Relaxed point defects in SnB4O7 (Pmn21)

Each is one defect in a periodic cell, named by the atoms that it adds and removes. Nearby atoms may have rearranged, and its site needn't be the most stable one. Unless it was free, the lattice is the bulk crystal's, which may come from another functional.

N in place of one O atom (B40NO69Sn10, charge -1), relaxed in r2SCAN:
120
Lattice="0 -4.4513 8.4727 0 8.9026 4.2363 -10.8727 -4.4513 0" pbc="T T T"
O -6.932 -3.499 1.388
N -8.479 -1.651 1.36
O -2.39 -1.653 1.351
O -3.931 1.018 1.376
O -0.017 3.28 1.65
O -9.326 -3.86 1.79
O -1.551 0.625 1.764
B -8.155 -2.975 1.95
B -2.718 1.434 1.969
B -9.476 -0.799 2.086
B -1.333 -0.765 2.094
B -1.338 3.69 2.106
Sn -5.569 -1.505 2.259
O -9.381 -5.506 3.503
O -7.817 -2.812 3.505
O -3.061 -2.804 3.471
O -9.381 -1.008 3.532
O -1.503 -1.025 3.493
O -7.81 1.643 3.473
O -3.056 1.652 3.473
O -9.368 3.426 3.5
O -1.509 3.442 3.506
O -5.445 -3.266 3.754
O -5.436 1.192 3.753
O -5.44 5.645 3.755
O -6.987 -0.638 3.887
O -3.884 -0.631 3.874
O -6.986 3.809 3.862
O -3.89 3.82 3.876
B -8.171 -1.451 4.103
B -2.718 -1.438 4.082
B -8.159 2.999 4.09
B -2.715 3.006 4.095
B -2.712 7.464 4.093
B -6.781 -3.684 4.225
B -4.108 -3.68 4.213
B -6.764 0.759 4.216
B -4.103 0.753 4.212
B -6.775 5.207 4.215
B -4.112 5.217 4.215
Sn -10.853 -2.942 4.402
Sn -10.868 1.471 4.425
O -8.484 -6.113 5.588
O -6.925 -3.441 5.631
O -3.939 -3.431 5.615
O -8.484 -1.651 5.608
O -2.38 -1.653 5.59
O -6.932 1.002 5.615
O -3.937 1.008 5.613
O -8.486 2.785 5.59
O -2.388 2.801 5.592
O -3.942 5.457 5.614
O -10.87 -5.644 5.867
O -0.001 3.258 5.881
O -0.004 7.68 5.878
O -9.307 -3.822 5.97
O -9.315 0.624 5.999
O -1.555 0.632 5.987
O -1.562 5.08 5.993
B -8.139 -3.011 6.215
B -2.727 -3.008 6.211
B -8.137 1.432 6.208
B -2.731 1.438 6.206
B -2.74 5.895 6.209
B -9.532 -5.212 6.324
B -9.539 -0.767 6.345
B -1.33 -0.758 6.33
B -9.547 3.663 6.342
B -1.337 3.689 6.34
Sn -5.426 -1.46 6.549
Sn -5.449 3.015 6.558
O -9.367 -5.442 7.714
O -7.825 -2.8 7.712
O -3.052 -2.796 7.707
O -9.37 -1.005 7.742
O -1.5 -0.998 7.731
O -7.807 1.642 7.707
O -3.056 1.651 7.707
O -1.507 3.445 7.735
O -5.432 -3.235 7.994
O -5.432 1.19 7.985
O -6.973 -5.064 8.062
O -3.886 -5.071 8.11
O -6.985 -0.635 8.109
O -3.878 -0.63 8.109
O -6.997 3.816 8.122
O -3.887 3.823 8.114
B -8.166 -1.44 8.33
B -2.696 -1.442 8.328
B -8.167 2.993 8.333
B -2.706 3.009 8.328
B -8.172 -5.885 8.388
B -6.765 -3.686 8.441
B -6.761 0.759 8.45
B -4.101 -3.677 8.452
B -4.102 0.764 8.451
Sn -10.731 -7.338 8.717
Sn -10.849 -3.039 8.716
Sn -0.003 5.93 8.666
O -6.945 -3.452 9.843
O -8.482 -1.646 9.828
O -2.384 -1.647 9.83
O -6.928 1.004 9.846
O -3.935 1.005 9.849
O -2.387 2.8 9.827
O -10.871 -1.195 10.116
O -9.312 0.626 10.235
O -1.561 0.636 10.242
O -1.558 5.076 10.233
O -9.342 -3.792 10.268
B -8.149 -3.012 10.443
B -2.741 1.447 10.446
B -8.129 1.433 10.456
B -9.54 -0.765 10.575
B -1.33 3.686 10.577
Sn -5.434 -1.482 10.781
Sn -5.467 3.004 10.801
O -7.801 1.643 11.933
O -3.067 1.653 11.945
O -1.504 3.428 11.97

N in place of one O atom (B40NO69Sn10, charge +1), loosely relaxed in r2SCAN:
120
Lattice="0 -4.4513 8.4727 0 8.9026 4.2363 -10.8727 -4.4513 0" pbc="T T T"
N -6.772 -3.276 1.434
O -8.515 -1.634 1.366
O -2.356 -1.647 1.359
O -3.964 1.034 1.383
O -9.231 -3.841 1.731
O -0.003 3.27 1.655
O -1.569 0.639 1.752
B -8.119 -2.973 1.993
B -2.743 1.45 1.967
B -9.543 -0.749 2.114
B -1.326 -0.745 2.104
B -1.341 3.691 2.106
Sn -5.502 -1.848 2.379
O -9.365 -5.462 3.498
O -7.839 -2.81 3.528
O -3.053 -2.824 3.477
O -9.358 -0.989 3.515
O -1.533 -0.99 3.5
O -7.794 1.67 3.469
O -3.081 1.654 3.461
O -9.356 3.445 3.507
O -1.518 3.436 3.501
O -5.442 1.22 3.749
O -5.432 -3.274 3.837
O -6.943 -0.662 3.793
O -3.961 -0.681 3.753
O -3.888 3.858 3.937
O -6.975 3.872 3.951
B -2.727 -1.459 4.071
B -8.166 -1.449 4.105
B -8.15 3.034 4.112
B -2.719 3.015 4.102
B -2.706 7.476 4.098
B -4.128 0.749 4.164
B -6.756 0.76 4.18
B -6.71 5.295 4.207
B -4.107 5.267 4.175
B -6.814 -3.722 4.27
B -4.065 -3.735 4.253
Sn -10.866 1.494 4.429
Sn -0.007 1.466 4.436
O -8.496 -6.099 5.586
O -6.967 -3.485 5.65
O -3.905 -3.5 5.632
O -8.473 -1.64 5.6
O -2.421 -1.646 5.576
O -3.92 0.923 5.573
O -6.952 0.951 5.589
O -8.478 2.78 5.594
O -2.399 2.77 5.585
O -4.008 5.615 5.621
O -0.007 -1.212 5.869
O -10.86 3.287 5.883
O -0.01 3.255 5.866
O -9.346 -3.813 6.003
O -9.335 0.627 5.992
O -1.542 0.618 5.987
O -1.619 5.05 5.954
B -8.161 -3.013 6.231
B -2.723 -3.015 6.218
B -8.15 1.416 6.195
B -2.733 1.406 6.185
B -2.718 5.918 6.211
B -9.553 -5.215 6.332
B -9.553 -0.764 6.336
B -1.336 -0.775 6.323
B -9.517 3.685 6.338
B -1.35 3.667 6.324
Sn -5.466 2.949 6.549
Sn -5.439 -1.423 6.602
O -7.804 -7.225 7.706
O -9.373 -5.456 7.733
O -7.831 -2.803 7.723
O -3.059 -2.81 7.713
O -9.376 -1.008 7.736
O -1.508 -1.027 7.722
O -7.815 1.638 7.697
O -3.063 1.632 7.687
O -1.507 3.433 7.722
O -5.442 -3.248 7.983
O -5.439 1.183 7.978
O -6.977 -5.077 8.148
O -6.987 -0.636 8.121
O -3.894 -0.638 8.12
O -6.987 3.805 8.116
O -3.888 3.799 8.094
O -3.913 -5.093 8.167
B -8.168 -5.879 8.333
B -2.71 -1.451 8.328
B -8.174 -1.443 8.333
B -8.174 2.993 8.328
B -2.703 2.987 8.313
B -6.764 -3.677 8.46
B -4.123 -3.681 8.459
B -6.773 0.764 8.455
B -4.102 0.764 8.451
Sn -10.865 -7.41 8.672
Sn -10.867 -2.995 8.67
Sn -10.86 1.441 8.682
O -8.487 -1.642 9.832
O -2.388 -1.645 9.825
O -6.936 1.024 9.848
O -3.934 1.025 9.844
O -2.377 2.805 9.817
O -6.918 -3.423 9.861
O -10.867 -1.191 10.122
O -9.313 -3.808 10.243
O -9.318 0.637 10.241
O -1.555 0.634 10.234
O -1.529 5.098 10.238
B -8.136 -2.998 10.449
B -2.725 1.45 10.437
B -8.139 1.453 10.451
B -9.535 -0.76 10.58
B -1.325 3.697 10.571
Sn -5.445 -1.475 10.782
Sn -5.441 3.022 10.756
O -3.039 1.662 11.948
O -1.513 3.462 11.969
O -5.403 1.228 12.138

N in place of one O atom (B40NO69Sn10, atomic moments summing to 0.8 μB), loosely relaxed in r2SCAN:
120
Lattice="0 -4.4513 8.4727 0 8.9026 4.2363 -10.8727 -4.4513 0" pbc="T T T"
N -8.589 -1.703 1.317
O -6.947 -3.49 1.386
O -2.388 -1.639 1.353
O -3.902 0.988 1.38
O -1.488 0.655 1.721
O -0.047 3.313 1.68
O -9.357 -3.883 1.773
B -8.151 -2.987 1.962
B -2.702 1.442 1.961
B -9.478 -0.759 2.106
B -1.32 -0.764 2.077
B -1.384 3.725 2.122
Sn -5.482 -1.481 2.309
O -9.377 -5.505 3.498
O -7.834 -2.813 3.487
O -3.047 -2.795 3.471
O -9.369 -0.986 3.527
O -1.511 -0.979 3.483
O -7.812 1.646 3.473
O -3.036 1.643 3.47
O -9.369 3.442 3.506
O -1.531 3.471 3.514
O -5.442 -3.25 3.754
O -5.429 1.194 3.751
O -5.439 5.646 3.761
O -6.983 -0.641 3.882
O -3.892 -0.635 3.873
O -6.982 3.807 3.869
O -3.902 3.812 3.897
B -8.168 -1.447 4.1
B -2.709 -1.432 4.079
B -8.16 2.999 4.091
B -2.719 3.006 4.104
B -2.709 7.464 4.093
B -6.779 -3.684 4.217
B -4.107 -3.677 4.214
B -6.76 0.757 4.214
B -4.099 0.758 4.213
B -6.77 5.205 4.219
B -4.113 5.217 4.222
Sn 0 5.899 4.411
Sn -10.87 -2.974 4.473
O -8.48 -6.11 5.578
O -6.932 -3.441 5.621
O -3.93 -3.437 5.613
O -8.493 -1.66 5.603
O -2.374 -1.649 5.589
O -6.928 1 5.612
O -3.924 1.002 5.612
O -8.488 2.779 5.589
O -2.375 2.788 5.598
O -3.942 5.471 5.62
O -10.87 -5.646 5.817
O -0.002 3.254 5.885
O -0.007 7.647 5.884
O -9.314 -3.835 5.997
O -9.314 0.62 5.997
O -1.545 0.614 6.041
O -1.561 5.08 5.99
B -8.137 -3.014 6.217
B -2.725 -3.009 6.213
B -8.133 1.424 6.205
B -2.728 1.433 6.221
B -2.733 5.899 6.21
B -9.543 -5.237 6.288
B -9.538 -0.768 6.341
B -1.314 -0.792 6.325
B -9.556 3.624 6.335
B -1.336 3.69 6.34
Sn -5.42 -1.467 6.555
Sn -5.445 2.999 6.554
O -9.421 -5.526 7.688
O -7.825 -2.798 7.714
O -3.061 -2.801 7.709
O -1.432 -1.104 7.736
O -9.374 -1.01 7.744
O -7.803 1.64 7.702
O -3.056 1.665 7.714
O -1.503 3.45 7.741
O -5.437 -3.255 8.005
O -5.427 1.177 7.979
O -7.022 -5.063 8.068
O -3.885 -5.08 8.103
O -6.985 -0.637 8.104
O -3.824 -0.614 8.09
O -6.992 3.82 8.11
O -3.887 3.833 8.108
B -2.682 -1.464 8.33
B -8.162 -1.438 8.331
B -8.157 2.992 8.321
B -2.713 3.023 8.333
B -8.175 -5.906 8.363
B -6.756 0.756 8.444
B -4.093 0.77 8.45
B -6.776 -3.687 8.451
B -4.101 -3.69 8.455
Sn -10.865 -2.949 8.688
Sn -0.003 5.899 8.654
Sn -10.611 -7.179 8.868
O -8.481 -1.637 9.833
O -2.394 -1.639 9.837
O -6.932 0.996 9.842
O -2.395 2.819 9.833
O -6.946 -3.451 9.851
O -3.95 1.021 9.851
O -10.871 -1.19 10.117
O -9.326 0.639 10.247
O -1.583 0.652 10.232
O -9.333 -3.788 10.255
O -1.542 5.09 10.251
B -8.145 -3.004 10.448
B -8.128 1.434 10.446
B -2.753 1.462 10.45
B -9.538 -0.758 10.582
B -1.331 3.696 10.587
Sn -5.436 -1.468 10.794
Sn -5.461 2.994 10.797
O -7.797 1.639 11.928
O -3.067 1.652 11.948
O -1.5 3.432 11.975
